Relaxed structures from a DFT study of Al substituting for Ti at the coincidence interface of C54 TiSi2(001) with two sheets of graphene

They can include metastable forms and reference structures, such as a clean host or a free molecule. Learned potentials proposed many of the starting structures, and made any amorphous part.

A slab (AlC48Si42Ti20), relaxed in r2SCAN+rVV10 with the first 33 atoms held:
111
Lattice="7.103 4.1253 0 -7.1453 4.1253 0 0 0 32.85" pbc="T T F"
C 0.373 1.12 9.804
C -0.817 1.809 9.791
C 1.558 1.809 9.846
C -0.826 3.184 9.804
C 1.55 3.184 9.85
C 3.924 3.184 9.816
C -2.015 3.872 9.819
C 0.36 3.873 9.82
C 2.735 3.872 9.849
C 5.109 3.873 9.774
C -2.023 5.246 9.799
C 0.351 5.247 9.805
C 5.1 5.247 9.793
C -3.213 5.934 9.832
C -0.837 5.934 9.768
C -0.845 7.309 9.757
C 0.34 7.997 9.791
C -3.199 3.184 9.867
C -4.39 3.873 9.879
C -4.398 5.246 9.863
C 2.726 5.246 9.866
C 1.536 5.935 9.852
C 3.912 5.934 9.851
C 1.527 7.309 9.851
Ti 0.351 2.51 13.166
Si -1.908 3.836 13.214
Si 2.838 3.839 13.213
Si -4.543 5.298 13.215
Si 0.211 5.307 13.21
Si 4.976 5.291 13.208
Ti -2.051 6.631 13.166
Ti 2.7 6.632 13.16
Si 0.426 7.975 13.204
C 0.352 1.133 6.485
C -2.031 2.508 6.489
C 0.344 2.508 6.489
C 2.719 2.508 6.501
C -3.22 3.196 6.504
C -0.846 3.196 6.484
C 1.529 3.196 6.499
C 3.904 3.196 6.489
C -5.604 4.57 6.498
C -3.229 4.57 6.5
C -0.854 4.57 6.48
C 1.521 4.57 6.498
C 3.895 4.57 6.492
C 6.27 4.57 6.472
C -4.419 5.259 6.505
C -2.044 5.259 6.483
C 0.331 5.259 6.484
C 2.706 5.259 6.504
C 5.08 5.259 6.481
C -2.052 6.633 6.476
C 0.323 6.633 6.48
C 2.697 6.633 6.508
C -0.867 7.321 6.469
C 1.508 7.321 6.498
Si 1.55 1.839 15.323
Si -0.862 3.167 15.322
Si 3.89 3.172 15.321
Ti -3.229 4.565 15.274
Ti 1.521 4.568 15.279
Ti 6.272 4.566 15.283
Si -0.845 5.963 15.322
Si 3.907 5.961 15.315
Si 1.488 7.297 15.314
Si -0.8 1.821 17.446
Si -3.259 3.18 17.438
Ti -5.605 4.565 17.441
Ti -0.854 4.565 17.44
Ti 3.896 4.568 17.439
Si -3.205 5.95 17.442
Si 1.546 5.951 17.447
Si -0.905 7.305 17.448
Si 1.492 3.188 17.453
Si 0.318 1.107 19.569
Ti -2.034 2.501 19.553
Ti 2.722 2.503 19.57
Si -4.38 3.892 19.558
Si 0.367 3.896 19.573
Si 5.124 3.902 19.562
Si -2.083 5.244 19.554
Si 2.665 5.229 19.558
Ti 0.319 6.631 19.572
Ti 0.346 2.496 21.695
Si -2.026 3.922 21.671
Si 2.78 3.918 21.71
Si -4.451 5.205 21.69
Si 0.288 5.239 21.714
Si 5.047 5.219 21.702
Ti -2.048 6.626 21.684
Ti 2.68 6.617 21.678
Si 0.311 8.023 21.73
Si 1.645 1.829 23.834
Si -3.107 2.01 23.767
Si -5.535 3.238 23.796
Si -0.902 3.251 23.771
Ti 1.535 4.535 23.845
Ti -0.839 0.538 23.932
Si 3.861 3.061 23.875
Ti -3.225 4.589 23.923
Si -0.91 5.866 23.871
Si 3.639 4.689 25.612
Si 0.657 6.105 25.692
Si 0.595 2.816 25.779
Si -3.735 3.083 26.047
Ti -5.895 4.478 25.984
Ti -1.711 7.036 26.109
Al -1.462 4.266 26.178
Si -1.183 1.327 26.544
Si -3.694 5.567 26.482

A slab (C48Si42Ti21), relaxed in r2SCAN+rVV10 with the first 33 atoms held:
111
Lattice="7.103 4.1253 0 -7.1453 4.1253 0 0 0 32.85" pbc="T T F"
C 0.373 1.12 9.804
C -0.817 1.809 9.791
C 1.558 1.809 9.846
C -0.826 3.184 9.804
C 1.55 3.184 9.85
C 3.924 3.184 9.816
C -2.015 3.872 9.819
C 0.36 3.873 9.82
C 2.735 3.872 9.849
C 5.109 3.873 9.774
C -2.023 5.246 9.799
C 0.351 5.247 9.805
C 5.1 5.247 9.793
C -3.213 5.934 9.832
C -0.837 5.934 9.768
C -0.845 7.309 9.757
C 0.34 7.997 9.791
C -3.199 3.184 9.867
C -4.39 3.873 9.879
C -4.398 5.246 9.863
C 2.726 5.246 9.866
C 1.536 5.935 9.852
C 3.912 5.934 9.851
C 1.527 7.309 9.851
Ti 0.351 2.51 13.166
Si -1.908 3.836 13.214
Si 2.838 3.839 13.213
Si -4.543 5.298 13.215
Si 0.211 5.307 13.21
Si 4.976 5.291 13.208
Ti -2.051 6.631 13.166
Ti 2.7 6.632 13.16
Si 0.426 7.975 13.204
C 0.355 1.075 6.487
C -2.028 2.449 6.489
C 0.347 2.449 6.491
C 2.721 2.449 6.503
C -3.218 3.138 6.505
C -0.843 3.138 6.485
C 1.532 3.138 6.501
C 3.906 3.138 6.49
C -5.601 4.512 6.501
C -3.226 4.512 6.501
C -0.851 4.512 6.482
C 1.523 4.512 6.501
C 3.898 4.512 6.492
C 6.273 4.512 6.473
C -4.416 5.2 6.507
C -2.041 5.2 6.484
C 0.334 5.2 6.487
C 2.708 5.2 6.506
C 5.083 5.2 6.481
C -2.049 6.574 6.476
C 0.325 6.574 6.483
C 2.7 6.574 6.51
C -0.864 7.263 6.471
C 1.51 7.263 6.502
Si 1.555 1.844 15.323
Si -0.859 3.171 15.323
Si 3.89 3.173 15.323
Ti -3.225 4.569 15.273
Ti 1.524 4.571 15.278
Ti 6.274 4.568 15.286
Si -0.841 5.966 15.324
Si 3.909 5.964 15.315
Si 1.49 7.3 15.316
Si -0.798 1.823 17.447
Si -3.257 3.185 17.436
Ti -5.601 4.571 17.44
Ti -0.85 4.567 17.448
Ti 3.899 4.569 17.441
Si -3.196 5.951 17.446
Si 1.554 5.956 17.449
Si 1.493 3.19 17.454
Si -0.897 7.309 17.453
Si 0.328 1.118 19.568
Ti -2.029 2.511 19.553
Ti 2.726 2.511 19.57
Si -4.377 3.902 19.551
Si 0.371 3.902 19.586
Si 5.124 3.9 19.561
Si -2.075 5.235 19.569
Si 2.674 5.227 19.561
Ti 0.326 6.625 19.582
Ti 0.345 2.498 21.706
Si -1.989 3.906 21.694
Si 2.764 3.918 21.734
Si -4.436 5.218 21.682
Si 0.297 5.234 21.748
Si 5.028 5.229 21.672
Ti -2.041 6.631 21.683
Ti 2.686 6.629 21.655
Si 0.338 8.023 21.698
Si -3.149 1.991 23.734
Si 1.637 1.875 23.812
Si -5.531 3.257 23.783
Ti 6.258 4.59 23.822
Si -0.859 3.127 23.859
Si 3.933 3.095 23.886
Ti -3.192 4.608 23.866
Ti 1.532 4.578 23.917
Si -0.884 5.993 23.898
Si 3.598 4.746 25.64
Si 0.802 6.299 25.77
Si 1.26 2.993 25.901
Ti -0.965 4.429 25.971
Ti -5.653 4.603 25.965
Si -0.895 1.761 26.128
Si -3.377 3.244 26.077
Ti 5.647 3.286 26.136
Si -3.332 5.636 26.357

A slab (C48Si42Ti21), relaxed in r2SCAN+rVV10 with the first 33 atoms held:
111
Lattice="7.103 4.1253 0 -7.1453 4.1253 0 0 0 32.85" pbc="T T F"
C 0.373 1.12 9.804
C -0.817 1.809 9.791
C 1.558 1.809 9.846
C -0.826 3.184 9.804
C 1.55 3.184 9.85
C 3.924 3.184 9.816
C -2.015 3.872 9.819
C 0.36 3.873 9.82
C 2.735 3.872 9.849
C 5.109 3.873 9.774
C -2.023 5.246 9.799
C 0.351 5.247 9.805
C 5.1 5.247 9.793
C -3.213 5.934 9.832
C -0.837 5.934 9.768
C -0.845 7.309 9.757
C 0.34 7.997 9.791
C -3.199 3.184 9.867
C -4.39 3.873 9.879
C -4.398 5.246 9.863
C 2.726 5.246 9.866
C 1.536 5.935 9.852
C 3.912 5.934 9.851
C 1.527 7.309 9.851
Ti 0.351 2.51 13.166
Si -1.908 3.836 13.214
Si 2.838 3.839 13.213
Si -4.543 5.298 13.215
Si 0.211 5.307 13.21
Si 4.976 5.291 13.208
Ti -2.051 6.631 13.166
Ti 2.7 6.632 13.16
Si 0.426 7.975 13.204
C -0.844 0.515 6.476
C -2.034 1.203 6.484
C 0.341 1.203 6.487
C -4.417 2.577 6.509
C -2.042 2.577 6.492
C 0.333 2.577 6.491
C 2.708 2.577 6.502
C -5.606 3.266 6.5
C -3.231 3.266 6.505
C -0.857 3.266 6.486
C 1.518 3.266 6.5
C 3.893 3.266 6.491
C -5.615 4.64 6.5
C -3.24 4.64 6.501
C -0.865 4.64 6.482
C 1.51 4.64 6.5
C 3.884 4.64 6.494
C -4.429 5.328 6.506
C -2.055 5.328 6.484
C 0.32 5.328 6.486
C 2.695 5.328 6.505
C -2.063 6.702 6.478
C 0.312 6.702 6.482
C -0.878 7.391 6.472
Si 1.554 1.843 15.323
Si -0.86 3.171 15.323
Si 3.89 3.172 15.323
Ti -3.226 4.569 15.273
Ti 1.523 4.57 15.278
Ti 6.273 4.567 15.286
Si -0.842 5.965 15.324
Si 3.908 5.963 15.315
Si 1.49 7.299 15.316
Si -0.799 1.822 17.447
Si -3.258 3.185 17.436
Ti -5.601 4.571 17.44
Ti -0.851 4.566 17.448
Ti 3.899 4.568 17.441
Si -3.197 5.95 17.446
Si 1.553 5.955 17.449
Si 1.492 3.189 17.454
Si -0.897 7.308 17.453
Si 0.327 1.118 19.568
Ti -2.03 2.511 19.553
Ti 2.725 2.51 19.57
Si -4.378 3.901 19.551
Si 0.37 3.901 19.586
Si 5.123 3.899 19.561
Si -2.076 5.234 19.569
Si 2.673 5.226 19.561
Ti 0.325 6.624 19.582
Ti 0.344 2.498 21.706
Si -1.99 3.905 21.694
Si 2.763 3.917 21.734
Si -4.437 5.217 21.682
Si 0.296 5.234 21.748
Si 5.027 5.228 21.672
Ti -2.041 6.631 21.683
Ti 2.685 6.629 21.655
Si 0.337 8.023 21.698
Si -3.15 1.991 23.733
Si 1.636 1.875 23.813
Si -5.531 3.257 23.783
Ti 6.257 4.59 23.822
Si -0.86 3.126 23.86
Si 3.932 3.095 23.885
Ti -3.192 4.608 23.867
Ti 1.532 4.578 23.917
Si -0.884 5.993 23.898
Si 3.598 4.745 25.64
Si 0.803 6.299 25.77
Si 1.261 2.994 25.901
Ti -0.965 4.429 25.971
Ti -5.653 4.603 25.965
Si -0.895 1.762 26.127
Si -3.376 3.244 26.078
Ti 5.647 3.286 26.136
Si -3.332 5.635 26.358
